Relaxed surfaces of Ga3BN4 (Cm)

Miller indices refer to the conventional cell with roughly a = 11.2 Å, b = 3.1 Å, c = 5.3 Å, beta = 117.0°. A slab's termination, or an adsorbate's site, needn't be the most stable one. Unless it was free, the lattice is the bulk crystal's, which may come from another functional.

A (010) slab (7 B, 21 Ga and 28 N atoms), relaxed in r2SCAN with the first 24 atoms held:
56
Lattice="5.2642 0 0 0.2148 9.9097 0 0 0 23.0749" pbc="T T F"
N 1.789 0.51 10.015
Ga 1.837 2.38 10.015
N 5.163 2.842 10.015
Ga 5.361 4.776 10.015
N 1.832 5.694 10.015
B 1.816 7.283 10.015
N 0.363 7.936 10.015
Ga 0.215 9.907 10.015
N 4.357 0.739 11.537
B 4.341 2.328 11.537
N 2.888 2.981 11.537
Ga 2.74 4.952 11.537
N 4.529 5.465 11.537
Ga 4.577 7.335 11.537
N 2.638 7.797 11.537
Ga 2.836 9.731 11.537
N 1.789 0.51 13.06
Ga 1.837 2.38 13.06
N 5.163 2.842 13.06
Ga 5.361 4.776 13.06
N 1.832 5.694 13.06
B 1.816 7.283 13.06
N 0.363 7.936 13.06
Ga 0.215 9.907 13.06
N 1.912 0.482 6.722
N 1.803 5.827 7.047
Ga 0.422 9.754 7.049
Ga 0.254 4.8 7.108
N 0.397 7.923 7.075
Ga 1.756 2.236 7.166
N 5.318 2.974 7.322
B 1.615 7.207 7.442
N 4.411 0.739 8.406
Ga 2.742 4.936 8.444
Ga 2.856 9.773 8.394
B 4.447 2.402 8.499
N 2.945 2.979 8.462
N 4.496 5.501 8.485
Ga 4.51 7.36 8.48
N 2.584 7.81 8.582
N 2.584 7.81 14.493
B 4.447 2.402 14.576
N 2.945 2.979 14.613
Ga 2.742 4.936 14.631
N 4.496 5.501 14.59
Ga 4.51 7.36 14.595
N 4.411 0.739 14.669
Ga 2.856 9.773 14.681
B 1.615 7.207 15.633
N 5.318 2.974 15.753
Ga 1.756 2.236 15.909
Ga 0.254 4.8 15.966
N 1.803 5.827 16.028
N 0.397 7.923 16
Ga 0.422 9.754 16.026
N 1.912 0.482 16.353

A (31-3) slab (7 B, 21 Ga and 28 N atoms), relaxed in r2SCAN with the first 24 atoms held:
56
Lattice="7.1963 0 0 0.4485 7.2605 0 0 0 23.3675" pbc="T T F"
N 5.858 1.568 10.01
Ga 7.12 0.095 10.146
B 6.758 3.131 10.068
N 5.659 4.277 10.112
N 1.656 0.79 10.172
Ga 3.863 3.594 10.152
Ga 3.375 6.678 10.178
N 2.454 4.97 10.317
N 0.594 3.364 11.53
B 1.495 4.927 11.588
N 0.395 6.073 11.632
Ga 4.86 1.213 11.698
Ga 1.856 1.891 11.666
N 3.589 2.586 11.692
Ga 5.796 5.39 11.672
N 4.387 6.767 11.837
N 2.527 5.16 13.05
B 3.427 6.723 13.108
N 1.879 0.609 13.152
Ga 6.792 3.01 13.218
Ga 3.789 3.687 13.186
N 5.521 4.382 13.212
Ga 0.532 7.186 13.192
N 5.871 1.302 13.357
N 5.573 4.486 6.843
N 1.752 0.541 7.139
Ga 3.845 3.923 7.147
Ga 7.132 0.143 7.187
N 5.671 1.288 7.182
N 2.684 5.315 7.345
Ga 6.424 2.969 7.373
B 3.083 6.717 7.506
B 4.64 1.217 8.268
N 3.687 2.472 8.427
N 4.342 7.046 8.42
Ga 5.627 5.527 8.471
Ga 1.887 1.804 8.576
N 7.333 6.234 8.605
Ga 1.415 4.868 8.695
N 0.505 3.168 8.774
B 4.91 1.23 14.632
N 4.517 6.984 14.57
N 3.782 2.377 14.669
Ga 2.018 1.697 14.822
Ga 1.554 4.782 14.828
Ga 5.759 5.471 14.797
N 7.497 6.203 14.839
N 0.61 3.068 14.866
B 6.537 2.907 15.741
N 5.875 1.551 15.87
Ga 7.212 0.308 16.135
Ga 4.068 3.55 16.15
N 5.83 4.076 16.148
Ga 3.329 6.613 16.078
N 2.797 4.861 16.265
N 1.772 0.756 16.47

A (11-1) slab (4 B, 12 Ga and 16 N atoms), relaxed in r2SCAN with the first 16 atoms held:
32
Lattice="5.7656 0 0 -2.6565 5.2265 0 0 0 22.8225" pbc="T T F"
N 0.635 5.145 9.606
Ga 0.802 1.297 9.687
Ga 2.21 4.008 9.684
N -0.957 2.194 9.783
B 3.611 1.443 10.518
N 2.239 2.243 10.543
Ga -0.611 3.934 10.581
N -2.198 4.926 10.577
N 4.095 1.214 12.241
Ga 5.67 0.077 12.32
Ga 1.606 2.593 12.323
N -0.153 3.49 12.419
Ga 2.849 0.003 13.217
N 1.263 0.995 13.213
B -1.351 2.739 13.153
N 3.043 3.539 13.178
N 3.948 0.902 7.125
Ga 5.585 0.1 7.169
Ga 1.376 2.732 7.193
N -0.065 3.842 7.281
B 2.843 0.058 7.786
N 1.412 0.926 7.77
Ga 4.37 2.603 7.906
N 2.822 3.632 7.864
N -0.825 2.503 14.794
Ga 0.782 1.34 15.078
Ga 2.404 3.834 15.103
N 0.675 4.756 15.075
B -0.683 4.015 15.329
Ga 3.546 1.378 15.64
N -1.827 4.745 15.665
N 2.055 2.283 16.066

A (10-1) slab (4 B, 12 Ga and 16 N atoms), relaxed in r2SCAN with the first 16 atoms held:
32
Lattice="3.045 0 0 0 9.912 0 0 0 22.9991" pbc="T T F"
B 1.522 7.605 9.601
Ga 1.522 2.594 9.729
N 1.522 4.464 9.721
N 1.522 9.193 9.652
N 0 7.073 10.412
Ga 0 0.003 10.575
Ga 0 5.135 10.568
N 0 1.97 10.766
B 0 2.592 12.233
N 0 4.18 12.283
Ga 0 7.493 12.36
N 0 9.363 12.352
N 1.522 2.06 13.043
Ga 1.522 0.122 13.2
Ga 1.522 4.902 13.207
N 1.522 6.869 13.398
N 0 9.476 6.815
N 0 4.208 7.146
B 0 2.86 7.418
Ga 0 7.782 7.391
Ga 1.522 0.212 7.662
N 1.522 2.152 7.777
Ga 1.522 5.013 7.888
N 1.522 6.957 8.131
B 1.522 7.494 14.887
N 1.522 9.041 14.915
Ga 1.522 2.41 15.079
N 1.522 4.342 15.131
N 0 7.084 15.575
Ga 0 5.275 15.695
Ga 0 9.77 15.713
N 0 1.667 15.854
